Relaxed surfaces of Zn3Ni4Si2 (P4/mmm)

Miller indices refer to the conventional cell with roughly a = 2.8 Å, c = 14.3 Å. A slab's termination, or an adsorbate's site, needn't be the most stable one. Unless it was free, the lattice is the bulk crystal's, which may come from another functional.

A (001) slab with Zn beyond the crystal's formula (Ni4Si2Zn4), relaxed in r2SCAN:
10
Lattice="2.7419 0 0 0 2.7419 0 0 0 28.3957" pbc="T T F"
Zn 0 0 6.987
Ni 1.371 1.371 8.479
Zn 0 0 10.07
Ni 1.371 1.371 11.795
Si 0 0 13.02
Si 0 0 15.376
Ni 1.371 1.371 16.6
Zn 0 0 18.326
Ni 1.371 1.371 19.917
Zn 0 0 21.409

A (001) slab with Ni2Si2Zn2 beyond the crystal's formula (Ni6Si4Zn5), relaxed in r2SCAN:
15
Lattice="2.7419 0 0 0 2.7419 0 0 0 36.6141" pbc="T T F"
Zn 0 0 7.063
Ni 1.371 1.371 8.685
Si 0 0 9.927
Si 0 0 12.278
Ni 1.371 1.371 13.494
Zn 0 0 15.207
Ni 1.371 1.371 16.747
Zn 0 0 18.307
Ni 1.371 1.371 19.867
Zn 0 0 21.407
Ni 1.371 1.371 23.12
Si 0 0 24.336
Si 0 0 26.687
Ni 1.371 1.371 27.929
Zn 0 0 29.551

A (001) slab with Ni2Si2Zn5 beyond the crystal's formula (Ni14Si8Zn14), relaxed in r2SCAN:
36
Lattice="2.7419 0 0 0 5.4838 0 0 0 42.8114" pbc="T T F"
Zn 0 0.128 7.307
Zn 0 2.614 7.307
Ni 1.371 4.113 8.638
Zn 0 0.048 10.099
Zn 0 2.694 10.099
Ni 1.371 1.371 11.786
Ni 1.371 4.113 11.809
Si 0 0.008 13.023
Si 0 2.734 13.023
Si 0 0 15.376
Si 0 2.742 15.376
Ni 1.371 1.371 16.601
Ni 1.371 4.113 16.601
Zn 0 0 18.307
Zn 0 2.742 18.307
Ni 1.371 1.371 19.845
Ni 1.371 4.113 19.844
Zn 0 0 21.406
Zn 0 2.742 21.406
Ni 1.371 1.371 22.967
Ni 1.371 4.113 22.967
Zn 0 0 24.504
Zn 0 2.742 24.504
Ni 1.371 1.371 26.21
Ni 1.371 4.113 26.21
Si 0 0 27.435
Si 0 2.742 27.435
Si 0 2.75 29.788
Si 0 5.476 29.788
Ni 1.371 1.371 31.002
Ni 1.371 4.113 31.025
Zn 0 2.789 32.713
Zn 0 5.436 32.713
Ni 1.371 1.371 34.174
Zn 0 2.87 35.504
Zn 0 5.356 35.504

A (001) slab with Ni2Zn3 beyond the crystal's formula (Ni6Si2Zn6), relaxed in r2SCAN:
14
Lattice="2.7419 0 0 0 2.7419 0 0 0 34.593" pbc="T T F"
Zn 0 0 7.03
Ni 1.371 1.371 8.497
Zn 0 0 10.088
Ni 1.371 1.371 11.646
Zn 0 0 13.184
Ni 1.371 1.371 14.898
Si 0 0 16.122
Si 0 0 18.471
Ni 1.371 1.371 19.695
Zn 0 0 21.409
Ni 1.371 1.371 22.947
Zn 0 0 24.505
Ni 1.371 1.371 26.096
Zn 0 0 27.563

A (001) slab with Zn3 beyond the crystal's formula (Ni4Si2Zn6), relaxed in r2SCAN:
12
Lattice="2.7419 0 0 0 2.7419 0 0 0 31.5181" pbc="T T F"
Zn 1.371 1.371 6.659
Zn 0 0 8.561
Ni 1.371 1.371 10.096
Zn 0 0 11.646
Ni 1.371 1.371 13.358
Si 0 0 14.584
Si 0 0 16.934
Ni 1.371 1.371 18.16
Zn 0 0 19.873
Ni 1.371 1.371 21.422
Zn 0 0 22.957
Zn 1.371 1.371 24.859
